Relaxed surfaces of Ba2TiO4 (Fmm2)

Miller indices refer to the conventional cell with roughly a = 13.2 Å, b = 5.7 Å, c = 5.7 Å. A slab's termination, or an adsorbate's site, needn't be the most stable one. Unless it was free, the lattice is the bulk crystal's, which may come from another functional.

A (100) slab (4 Ba, 8 O and 2 Ti atoms), relaxed in r2SCAN:
14
Lattice="4.0225 0 0 -0.0075 4.0225 0 0 0 26.394" pbc="T T F"
O 0.045 3.97 7.929
Ba 2.001 2.017 7.959
Ti 3.986 0.037 9.855
O 0.03 1.954 9.858
O 2.061 3.989 9.858
Ba 2.01 2.009 11.806
O 0.038 3.977 11.844
O 2.053 1.966 14.55
Ba -0.005 4.02 14.588
O 0.054 1.978 16.536
Ti 1.971 2.048 16.539
O 2.037 3.965 16.536
Ba 4.016 0.006 18.435
O 2.06 1.959 18.465
